Relaxed surfaces of NbTa3As4 (Pmm2)

Miller indices refer to the conventional cell with roughly a = 3.5 Å, b = 3.5 Å, c = 11.7 Å. A slab's termination, or an adsorbate's site, needn't be the most stable one. Unless it was free, the lattice is the bulk crystal's, which may come from another functional.

A (001) slab (4 As, 1 Nb and 3 Ta atoms), relaxed in RPBE with the first 5 atoms held:
8
Lattice="3.4795 0 0 0 3.4874 0 0 0 24.7209" pbc="T T F"
As 1.74 0 6.112
Ta 0 1.744 7.173
As 0 0 9.153
Ta 1.74 1.744 10.125
As 0 1.744 12.105
Ta 1.74 0 13.091
As 1.74 1.744 15.089
Nb 0 0 15.87

A (001) slab with N added as an adsorbate (16 As, 1 N, 4 Nb and 12 Ta atoms), relaxed in RPBE with the first 20 atoms held:
33
Lattice="0 6.9747 0 -6.9589 -3.4874 0 0 0 24.7209" pbc="T T F"
As -5.219 0 6.112
As -1.74 0 6.112
As -5.219 3.487 6.112
As -1.74 3.487 6.112
Ta -3.479 -1.744 7.173
Ta -3.479 1.744 7.173
Ta 0 1.744 7.173
Ta 0 5.231 7.173
As -3.479 0 9.153
As 0 0 9.153
As -3.479 3.487 9.153
As 0 3.487 9.153
Ta -5.219 -1.744 10.125
Ta -5.219 1.744 10.125
Ta -1.74 1.744 10.125
Ta -1.74 5.231 10.125
As -3.479 -1.744 12.105
As -3.479 1.744 12.105
As 0 1.744 12.105
As 0 5.231 12.105
Ta -5.222 0.033 13.093
Ta -1.737 -0.033 13.093
Ta -5.222 3.454 13.093
Ta -1.737 3.52 13.093
As -5.218 -1.744 14.968
As -1.742 1.744 14.968
As -5.314 1.744 15.228
As -1.645 5.231 15.228
Nb -3.479 0 15.74
Nb -3.48 3.488 15.74
Nb 0 0.271 16.209
Nb 0 3.216 16.209
N 0 1.743 17.454

A (001) slab (16 As, 4 Nb and 12 Ta atoms), relaxed in RPBE with the first 20 atoms held:
32
Lattice="0 6.9747 0 -6.9589 -3.4874 0 0 0 24.7209" pbc="T T F"
As -5.219 0 6.112
As -1.74 0 6.112
As -5.219 3.487 6.112
As -1.74 3.487 6.112
Ta -3.479 -1.744 7.173
Ta -3.479 1.744 7.173
Ta 0 1.744 7.173
Ta 0 5.231 7.173
As -3.479 0 9.153
As 0 0 9.153
As -3.479 3.487 9.153
As 0 3.487 9.153
Ta -5.219 -1.744 10.125
Ta -5.219 1.744 10.125
Ta -1.74 1.744 10.125
Ta -1.74 5.231 10.125
As -3.479 -1.744 12.105
As -3.479 1.744 12.105
As 0 1.744 12.105
As 0 5.231 12.105
Ta -5.219 0 13.087
Ta -1.74 0 13.087
Ta -5.219 3.488 13.087
Ta -1.74 3.487 13.087
As -5.221 -1.744 15.085
As -5.221 1.744 15.085
As -1.739 1.744 15.085
As -1.738 5.231 15.085
Nb -3.479 0 15.872
Nb 0 0 15.876
Nb -3.48 3.488 15.872
Nb 0 3.487 15.877
